Relaxed point defects in Ag2MgGeO4 (Pc)

Each is one defect in a periodic cell, named by the atoms that it adds and removes. Nearby atoms may have rearranged, and its site needn't be the most stable one. Unless it was free, the lattice is the bulk crystal's, which may come from another functional.

One Ge vacancy (Ag16Ge7Mg8O32), relaxed in r2SCAN:
63
Lattice="-5.5676 5.5812 7.0762 11.1352 0 -14.1525 -5.5959 -5.5812 -7.08" pbc="T T T"
O 3.84 -3.387 -18.072
Ag 2.893 -3.923 -16.124
Mg 5.361 -1.881 -16.017
O 3.468 -1.557 -15.588
O 6.474 -1.277 -14.499
O 0.881 -1.269 -14.273
Ge 8.197 -0.972 -14.275
Ge 2.596 -1.025 -14.157
O 3.187 -2.029 -12.819
Ag 5.518 -1.65 -12.383
Ag -0.261 -1.614 -12.243
O 0.686 -3.939 -12.055
O 6.367 1.688 -11.999
O -1.919 -4.403 -11.04
Ag 2.958 -1.282 -10.756
O 3.861 1.163 -10.767
Ag -0.459 0.667 -10.661
Ge 5.607 1.067 -10.541
O 0.707 -0.924 -10.42
O 6.088 -0.617 -10.315
Ag 2.213 1.638 -9.375
O 6.073 1.997 -9.129
Ag -2.936 -3.996 -8.92
Mg -0.104 -1.878 -8.889
O 0.171 1.721 -8.846
Mg 5.468 3.86 -8.777
O 3.622 -1.573 -8.657
O -2.058 -1.593 -8.608
O 3.531 3.979 -8.554
O 1 -1.254 -7.433
Ge 2.71 -0.895 -7.331
O 2.982 0.857 -7.273
O -4.655 -1.383 -7.171
Ge -2.913 -1.078 -7.144
Ag 5.484 1.067 -7.072
O -2.676 0.667 -6.996
Ag -0.277 0.964 -6.872
O -2.205 -1.911 -5.784
O 3.11 3.682 -5.748
Mg 2.665 1.777 -5.517
Ag 0.083 -1.586 -5.374
Mg -2.967 1.726 -5.368
Ag -5.74 -2.258 -5.295
O 0.784 1.581 -5.02
O -4.219 -3.26 -4.135
O -1.819 1.1 -3.916
Ag -3.001 -1.054 -3.568
Ge -5.774 0.966 -3.611
Ge -0.084 1.01 -3.585
Ag 2.838 4.543 -3.629
O -5.376 -0.717 -3.394
O 0.351 -0.672 -3.293
O 0.401 1.974 -2.236
O -5.351 1.822 -2.126
Ag -2.922 1.668 -1.948
Mg -0.018 3.768 -1.751
Ag -5.69 0.901 0.06
O -2.662 0.729 0.162
O -8.095 0.656 0.302
O -2.294 3.867 1.198
Mg -2.917 1.995 1.594
Mg -8.246 1.853 1.816
Ag -2.867 4.494 3.481
